Relaxed structures from a DFT study of CH3 adsorbed on Al-terminated θ-CuAl2(001)

They can include metastable forms and reference structures, such as a clean host or a free molecule. Learned potentials proposed many of the starting structures, and made any amorphous part.

A slab (Al64CCu24H3), relaxed in rev-vdW-DF2 with the first 48 atoms held:
92
Lattice="12.0884 0 0 0 12.0884 0 0 0 22.5" pbc="T T F"
Al 3.979 0.957 6
Al 10.023 0.957 6
Al 0.957 2.065 6
Al 7.001 2.065 6
Al 5.088 3.979 6
Al 11.132 3.979 6
Al 2.065 5.088 6
Al 8.11 5.088 6
Al 3.979 7.001 6
Al 10.023 7.001 6
Al 0.957 8.11 6
Al 7.001 8.11 6
Al 5.088 10.023 6
Al 11.132 10.023 6
Al 2.065 11.132 6
Al 8.11 11.132 6
Cu 0 0 7.218
Cu 6.044 0 7.218
Cu 3.022 3.022 7.218
Cu 9.066 3.022 7.218
Cu 0 6.044 7.218
Cu 6.044 6.044 7.218
Cu 3.022 9.066 7.218
Cu 9.066 9.066 7.218
Al 2.065 0.957 8.435
Al 8.11 0.957 8.435
Al 5.088 2.065 8.435
Al 11.132 2.065 8.435
Al 0.957 3.979 8.435
Al 7.001 3.979 8.435
Al 3.979 5.088 8.435
Al 10.023 5.088 8.435
Al 2.065 7.001 8.435
Al 8.11 7.001 8.435
Al 5.088 8.11 8.435
Al 11.132 8.11 8.435
Al 0.957 10.023 8.435
Al 7.001 10.023 8.435
Al 3.979 11.132 8.435
Al 10.023 11.132 8.435
Cu 0 0 9.653
Cu 6.044 0 9.653
Cu 3.022 3.022 9.653
Cu 9.066 3.022 9.653
Cu 0 6.044 9.653
Cu 6.044 6.044 9.653
Cu 3.022 9.066 9.653
Cu 9.066 9.066 9.653
Al 10.014 0.945 10.819
Al 3.972 0.953 10.809
Al 0.951 2.092 10.813
Al 6.984 2.083 10.811
Al 5.082 3.985 10.85
Al 11.148 3.981 10.819
Al 2.069 5.115 10.78
Al 8.113 5.093 10.809
Al 3.952 6.998 10.779
Al 10.008 6.986 10.803
Al 6.975 8.116 10.813
Al 5.085 10.006 10.819
Al 11.167 9.988 10.788
Al 2.08 11.146 10.803
Al 8.121 11.141 10.819
Al 0.989 8.077 10.897
Cu 0.004 0.026 12.116
Cu 3.034 3.047 12.129
Cu 9.076 3.018 12.125
Cu 6.021 6.032 12.127
Cu 0.017 6.074 12.146
Cu 2.992 9.049 12.146
Cu 9.039 9.062 12.116
Cu 6.048 12.078 12.125
Al 3.764 5.304 13.011
Al 2.109 0.942 13.091
Al 8.16 0.906 13.088
Al 5.126 2.087 13.104
Al 11.198 2.137 13.086
Al 6.979 3.94 13.104
Al 0.964 4.004 13.115
Al 10 5.118 13.1
Al 8.124 6.957 13.091
Al 5.061 8.099 13.116
Al 11.121 8.171 13.072
Al 0.896 10.033 13.075
Al 6.927 9.955 13.085
Al 10.02 11.135 13.098
Al 3.948 11.155 13.1
Al 1.867 7.198 13.577
C 1.696 7.363 15.563
H 0.899 8.043 15.896
H 1.498 6.367 15.991
H 2.65 7.723 15.983

A slab (Al64CCu24H3), relaxed in rev-vdW-DF2 with the first 48 atoms held:
92
Lattice="12.0884 0 0 0 12.0884 0 0 0 22.5" pbc="T T F"
Al 3.979 0.957 6
Al 10.023 0.957 6
Al 0.957 2.065 6
Al 7.001 2.065 6
Al 5.088 3.979 6
Al 11.132 3.979 6
Al 2.065 5.088 6
Al 8.11 5.088 6
Al 3.979 7.001 6
Al 10.023 7.001 6
Al 0.957 8.11 6
Al 7.001 8.11 6
Al 5.088 10.023 6
Al 11.132 10.023 6
Al 2.065 11.132 6
Al 8.11 11.132 6
Cu 0 0 7.218
Cu 6.044 0 7.218
Cu 3.022 3.022 7.218
Cu 9.066 3.022 7.218
Cu 0 6.044 7.218
Cu 6.044 6.044 7.218
Cu 3.022 9.066 7.218
Cu 9.066 9.066 7.218
Al 2.065 0.957 8.435
Al 8.11 0.957 8.435
Al 5.088 2.065 8.435
Al 11.132 2.065 8.435
Al 0.957 3.979 8.435
Al 7.001 3.979 8.435
Al 3.979 5.088 8.435
Al 10.023 5.088 8.435
Al 2.065 7.001 8.435
Al 8.11 7.001 8.435
Al 5.088 8.11 8.435
Al 11.132 8.11 8.435
Al 0.957 10.023 8.435
Al 7.001 10.023 8.435
Al 3.979 11.132 8.435
Al 10.023 11.132 8.435
Cu 0 0 9.653
Cu 6.044 0 9.653
Cu 3.022 3.022 9.653
Cu 9.066 3.022 9.653
Cu 0 6.044 9.653
Cu 6.044 6.044 9.653
Cu 3.022 9.066 9.653
Cu 9.066 9.066 9.653
Al 3.962 0.959 10.819
Al 10.029 0.963 10.85
Al 0.953 2.093 10.78
Al 6.997 2.072 10.809
Al 5.102 3.964 10.803
Al 11.159 3.976 10.78
Al 8.136 5.093 10.813
Al 3.944 6.966 10.788
Al 10.026 6.984 10.819
Al 0.942 8.124 10.803
Al 6.989 8.118 10.819
Al 5.097 10.011 10.819
Al 11.138 10.019 10.809
Al 8.127 11.149 10.811
Al 2.071 11.158 10.813
Al 2.033 5.055 10.897
Cu 12.077 0.024 12.128
Cu 9.091 3.01 12.128
Cu 3.005 3.052 12.146
Cu 0.03 6.027 12.146
Cu 6.071 6.04 12.116
Cu 3.018 9.093 12.116
Cu 9.063 9.056 12.124
Cu 6.035 12.085 12.125
Al 11.348 2.281 13.011
Al 8.132 0.918 13.104
Al 2.057 0.982 13.115
Al 5.11 2.096 13.1
Al 6.986 3.934 13.091
Al 3.989 5.147 13.074
Al 10.049 5.079 13.116
Al 8.182 6.934 13.085
Al 2.127 7.011 13.073
Al 5.09 8.113 13.098
Al 11.162 8.133 13.1
Al 0.913 10.008 13.091
Al 6.95 9.972 13.088
Al 3.912 11.204 13.085
Al 9.984 11.153 13.104
Al 1.156 4.178 13.577
C 1.327 4.342 15.563
H 2.032 5.117 15.896
H 1.658 3.376 15.978
H 0.338 4.568 15.994

A slab (Al64CCu24H3), relaxed in rev-vdW-DF2 with the first 48 atoms held:
92
Lattice="12.0884 0 0 0 12.0884 0 0 0 22.5" pbc="T T F"
Al 3.979 0.957 6
Al 10.023 0.957 6
Al 0.957 2.065 6
Al 7.001 2.065 6
Al 5.088 3.979 6
Al 11.132 3.979 6
Al 2.065 5.088 6
Al 8.11 5.088 6
Al 3.979 7.001 6
Al 10.023 7.001 6
Al 0.957 8.11 6
Al 7.001 8.11 6
Al 5.088 10.023 6
Al 11.132 10.023 6
Al 2.065 11.132 6
Al 8.11 11.132 6
Cu 0 0 7.218
Cu 6.044 0 7.218
Cu 3.022 3.022 7.218
Cu 9.066 3.022 7.218
Cu 0 6.044 7.218
Cu 6.044 6.044 7.218
Cu 3.022 9.066 7.218
Cu 9.066 9.066 7.218
Al 2.065 0.957 8.435
Al 8.11 0.957 8.435
Al 5.088 2.065 8.435
Al 11.132 2.065 8.435
Al 0.957 3.979 8.435
Al 7.001 3.979 8.435
Al 3.979 5.088 8.435
Al 10.023 5.088 8.435
Al 2.065 7.001 8.435
Al 8.11 7.001 8.435
Al 5.088 8.11 8.435
Al 11.132 8.11 8.435
Al 0.957 10.023 8.435
Al 7.001 10.023 8.435
Al 3.979 11.132 8.435
Al 10.023 11.132 8.435
Cu 0 0 9.653
Cu 6.044 0 9.653
Cu 3.022 3.022 9.653
Cu 9.066 3.022 9.653
Cu 0 6.044 9.653
Cu 6.044 6.044 9.653
Cu 3.022 9.066 9.653
Cu 9.066 9.066 9.653
Al 10.011 0.945 10.807
Al 3.964 0.951 10.825
Al 0.936 2.061 10.809
Al 7 2.066 10.825
Al 5.127 3.94 10.759
Al 11.127 3.959 10.809
Al 2.067 5.09 10.835
Al 8.118 5.104 10.824
Al 3.974 6.996 10.834
Al 10.018 6.985 10.826
Al 0.918 8.149 10.76
Al 7.003 8.129 10.812
Al 5.107 10.026 10.811
Al 11.132 10.023 10.824
Al 2.082 11.139 10.824
Al 8.121 11.143 10.809
Cu 6.043 0.021 12.123
Cu 2.994 3.029 12.136
Cu 9.045 3.025 12.122
Cu 0.008 6.018 12.135
Cu 6.041 6.071 12.131
Cu 3.047 9.062 12.13
Cu 9.087 9.065 12.122
Cu 0.002 12.067 12.121
Al 0.8 3.823 13.029
Al 3.979 5.09 12.987
Al 2.076 6.995 12.992
Al 5.232 8.254 13.038
Al 2.089 0.913 13.106
Al 8.139 0.928 13.105
Al 5.098 2.112 13.106
Al 6.954 3.969 13.104
Al 9.985 5.109 13.108
Al 8.152 6.979 13.108
Al 11.178 8.121 13.108
Al 0.946 9.976 13.106
Al 3.96 11.169 13.109
Al 9.996 11.159 13.105
Al 11.05 1.984 13.165
Al 7.072 10.094 13.159
C 3.009 6.018 14.724
H 2.216 5.395 15.165
H 3.971 5.66 15.156
H 2.95 7.033 15.168
